Relaxed surfaces of Co2Cu12Te13 (P1)

Miller indices refer to the conventional cell with roughly a = 10.4 Å, b = 8.5 Å, c = 7.4 Å, alpha = 90.3°, beta = 90.0°, gamma = 89.7°. A slab's termination, or an adsorbate's site, needn't be the most stable one. Unless it was free, the lattice is the bulk crystal's, which may come from another functional.

A (001) slab (4 Co, 24 Cu and 26 Te atoms), relaxed in RPBE with the first 30 atoms held:
54
Lattice="10.4313 0 0 -0.1129 17.1156 0 0 0 18.4457" pbc="T T F"
Te 5.775 2.355 5.927
Te 8.797 3.697 5.895
Te 1.227 4.719 5.865
Te 4.268 6.04 5.925
Te 5.719 10.913 5.927
Te 8.74 12.255 5.895
Te 1.171 13.277 5.865
Te 4.211 14.598 5.925
Te 1.9 0.616 6.161
Te 8.041 7.729 6.172
Te 1.843 9.174 6.161
Te 7.985 16.287 6.172
Cu 0.519 6.768 7.267
Cu 0.463 15.326 7.267
Cu 9.613 1.88 7.528
Cu 9.556 10.437 7.528
Cu 1.762 2.777 7.613
Cu 4.991 4.195 7.574
Cu 1.706 11.335 7.613
Cu 4.934 12.752 7.574
Cu 6.703 0.713 7.707
Cu 8.349 5.62 7.661
Cu 3.336 7.7 7.686
Cu 6.647 9.271 7.707
Cu 8.293 14.178 7.661
Cu 3.279 16.258 7.686
Cu 4.09 1.629 7.837
Cu 5.976 6.768 7.814
Cu 4.033 10.187 7.837
Cu 5.92 15.325 7.814
Cu 7.386 3.174 8.131
Cu 2.604 5.253 8.143
Cu 7.33 11.732 8.131
Cu 2.548 13.81 8.143
Cu -0.001 4.375 8.415
Cu -0.058 12.933 8.415
Co 0.954 0.365 8.509
Co 9.12 8.098 8.462
Co 0.898 8.923 8.509
Co 9.064 16.655 8.462
Te 3.607 3.423 9.738
Te 6.44 4.991 9.731
Te 4.982 8.464 9.663
Te 3.551 11.981 9.738
Te 6.384 13.549 9.731
Te 4.925 17.022 9.663
Te 8.074 1.35 9.954
Te 1.979 7.092 9.976
Te 8.017 9.908 9.954
Te 1.923 15.65 9.976
Te 0.531 2.358 10.068
Te 9.493 6.155 10.089
Te 0.475 10.916 10.068
Te 9.436 14.712 10.089

A (001) slab with H added as an adsorbate (4 Co, 24 Cu, 1 H and 26 Te atoms, net moment 0.4 μB), relaxed in RPBE with the first 24 atoms held:
55
Lattice="10.4313 0 0 -0.1129 17.1156 0 0 0 18.4457" pbc="T T F"
Te 0.527 2.357 5.881
Te 9.504 6.159 5.862
Te 0.471 10.914 5.881
Te 9.447 14.717 5.862
Te 8.072 1.35 5.992
Te 1.989 7.097 5.97
Te 8.016 9.907 5.992
Te 1.933 15.655 5.97
Te 3.609 3.419 6.206
Te 6.435 4.992 6.214
Te 3.552 11.977 6.206
Te 6.378 13.55 6.214
Te 4.982 8.465 6.284
Te 4.926 17.023 6.284
Co 0.953 0.364 7.444
Co 0.896 8.922 7.444
Cu 0 4.375 7.533
Co 9.124 8.101 7.49
Cu -0.057 12.933 7.533
Co 9.067 16.659 7.49
Cu 7.383 3.176 7.813
Cu 2.607 5.248 7.802
Cu 7.327 11.734 7.813
Cu 2.551 13.805 7.802
Cu 4.106 1.633 8.1
Cu 5.985 6.766 8.13
Cu 4.036 10.185 8.108
Cu 5.898 15.311 8.106
Cu 6.709 0.719 8.226
Cu 6.661 9.271 8.244
Cu 3.272 16.224 8.228
Cu 9.606 1.977 8.306
Cu 1.787 2.814 8.31
Cu 8.363 5.617 8.291
Cu 3.332 7.696 8.255
Cu 1.7 11.341 8.349
Cu 8.292 14.154 8.259
Cu 5.009 4.207 8.381
Cu 9.551 10.454 8.402
Cu 4.912 12.733 8.383
H 10.17 0.279 8.588
Cu 0.5 15.261 8.569
Cu 0.512 6.78 8.721
Te 2.17 0.726 9.78
Te 8.045 7.721 9.781
Te 1.847 9.17 9.788
Te 7.821 16.187 9.765
Te 5.798 2.359 10.018
Te 8.813 3.683 10.049
Te 4.263 6.043 10.026
Te 5.729 10.914 10.025
Te 4.217 14.595 10.022
Te 1.252 4.728 10.09
Te 8.733 12.249 10.055
Te 1.158 13.295 10.087

A (001) slab with H added as an adsorbate (4 Co, 24 Cu, 1 H and 26 Te atoms, net moment 1.4 μB), relaxed in RPBE with the first 30 atoms held:
55
Lattice="10.4313 0 0 -0.1129 17.1156 0 0 0 18.4457" pbc="T T F"
Te 5.775 2.355 5.927
Te 8.797 3.697 5.895
Te 1.227 4.719 5.865
Te 4.268 6.04 5.925
Te 5.719 10.913 5.927
Te 8.74 12.255 5.895
Te 1.171 13.277 5.865
Te 4.211 14.598 5.925
Te 1.9 0.616 6.161
Te 8.041 7.729 6.172
Te 1.843 9.174 6.161
Te 7.985 16.287 6.172
Cu 0.519 6.768 7.267
Cu 0.463 15.326 7.267
Cu 9.613 1.88 7.528
Cu 9.556 10.437 7.528
Cu 1.762 2.777 7.613
Cu 4.991 4.195 7.574
Cu 1.706 11.335 7.613
Cu 4.934 12.752 7.574
Cu 6.703 0.713 7.707
Cu 8.349 5.62 7.661
Cu 3.336 7.7 7.686
Cu 6.647 9.271 7.707
Cu 8.293 14.178 7.661
Cu 3.279 16.258 7.686
Cu 4.09 1.629 7.837
Cu 5.976 6.768 7.814
Cu 4.033 10.187 7.837
Cu 5.92 15.325 7.814
H 10.158 8.621 7.732
Cu 7.389 3.176 8.132
Cu 2.597 5.256 8.145
Cu 7.337 11.728 8.136
Cu 2.544 13.81 8.142
Cu -0.009 4.37 8.414
Cu -0.058 12.928 8.424
Co 0.956 0.364 8.509
Co 8.885 8.025 8.509
Co 1.084 8.983 8.536
Co 9.06 16.654 8.463
Te 3.599 3.432 9.741
Te 6.422 4.976 9.735
Te 4.978 8.464 9.669
Te 3.562 11.994 9.738
Te 6.389 13.543 9.736
Te 4.922 17.025 9.666
Te 8.063 1.346 9.954
Te 1.958 7.098 9.985
Te 8.02 9.906 9.98
Te 1.944 15.656 9.977
Te 0.537 2.358 10.068
Te 9.513 6.164 10.095
Te 0.449 10.896 10.073
Te 9.429 14.71 10.089

A (001) slab with S added as an adsorbate (4 Co, 24 Cu, 1 S and 26 Te atoms, net moment 0.4 μB), relaxed in RPBE with the first 24 atoms held:
55
Lattice="10.4313 0 0 -0.1129 17.1156 0 0 0 18.4457" pbc="T T F"
Te 0.527 2.357 5.881
Te 9.504 6.159 5.862
Te 0.471 10.914 5.881
Te 9.447 14.717 5.862
Te 8.072 1.35 5.992
Te 1.989 7.097 5.97
Te 8.016 9.907 5.992
Te 1.933 15.655 5.97
Te 3.609 3.419 6.206
Te 6.435 4.992 6.214
Te 3.552 11.977 6.206
Te 6.378 13.55 6.214
Te 4.982 8.465 6.284
Te 4.926 17.023 6.284
Co 0.953 0.364 7.444
Co 0.896 8.922 7.444
Cu 0 4.375 7.533
Co 9.124 8.101 7.49
Cu -0.057 12.933 7.533
Co 9.067 16.659 7.49
Cu 7.383 3.176 7.813
Cu 2.607 5.248 7.802
Cu 7.327 11.734 7.813
Cu 2.551 13.805 7.802
Cu 4.235 1.676 7.961
Cu 5.733 15.272 7.99
Cu 5.955 6.77 8.133
Cu 4.07 10.188 8.106
Cu 6.779 0.681 8.26
Cu 1.822 2.763 8.33
Cu 8.334 5.622 8.266
Cu 3.328 7.712 8.264
Cu 6.655 9.263 8.251
Cu 1.731 11.333 8.327
Cu 8.241 14.198 8.269
Cu 3.17 16.306 8.317
Cu 9.605 1.977 8.385
Cu 5.056 4.226 8.399
Cu 9.561 10.473 8.373
Cu 4.869 12.728 8.411
Cu 0.544 15.209 8.58
Cu 0.508 6.782 8.716
S 10.312 0.047 9.468
Te 8.039 7.705 9.781
Te 1.826 9.18 9.793
Te 7.312 15.97 9.945
Te 4.195 6.013 10.039
Te 5.78 10.941 10.041
Te 8.72 12.25 10.039
Te 2.821 1.063 10.063
Te 5.731 2.315 10.064
Te 8.757 3.739 10.059
Te 1.268 4.739 10.081
Te 1.206 13.244 10.092
Te 4.269 14.64 10.071

A (001) slab (4 Co, 24 Cu and 26 Te atoms), relaxed in RPBE with the first 24 atoms held:
54
Lattice="10.4313 0 0 -0.1129 17.1156 0 0 0 18.4457" pbc="T T F"
Te 0.527 2.357 5.881
Te 9.504 6.159 5.862
Te 0.471 10.914 5.881
Te 9.447 14.717 5.862
Te 8.072 1.35 5.992
Te 1.989 7.097 5.97
Te 8.016 9.907 5.992
Te 1.933 15.655 5.97
Te 3.609 3.419 6.206
Te 6.435 4.992 6.214
Te 3.552 11.977 6.206
Te 6.378 13.55 6.214
Te 4.982 8.465 6.284
Te 4.926 17.023 6.284
Co 0.953 0.364 7.444
Co 0.896 8.922 7.444
Cu 0 4.375 7.533
Co 9.124 8.101 7.49
Cu -0.057 12.933 7.533
Co 9.067 16.659 7.49
Cu 7.383 3.176 7.813
Cu 2.607 5.248 7.802
Cu 7.327 11.734 7.813
Cu 2.551 13.805 7.802
Cu 4.09 1.631 8.107
Cu 5.985 6.763 8.127
Cu 4.036 10.189 8.105
Cu 5.921 15.323 8.126
Cu 6.716 0.714 8.242
Cu 6.66 9.272 8.241
Cu 1.759 2.777 8.338
Cu 8.363 5.614 8.288
Cu 3.328 7.698 8.255
Cu 1.7 11.337 8.335
Cu 8.302 14.173 8.286
Cu 3.268 16.26 8.257
Cu 9.608 1.896 8.405
Cu 4.991 4.192 8.382
Cu 9.553 10.453 8.406
Cu 4.934 12.752 8.379
Cu 0.519 6.776 8.713
Cu 0.458 15.331 8.709
Te 1.883 0.609 9.789
Te 8.04 7.719 9.776
Te 1.845 9.175 9.786
Te 7.987 16.277 9.775
Te 5.779 2.35 10.024
Te 4.267 6.045 10.017
Te 5.722 10.91 10.019
Te 4.206 14.602 10.017
Te 8.786 3.691 10.058
Te 1.223 4.713 10.084
Te 8.738 12.251 10.055
Te 1.173 13.275 10.087
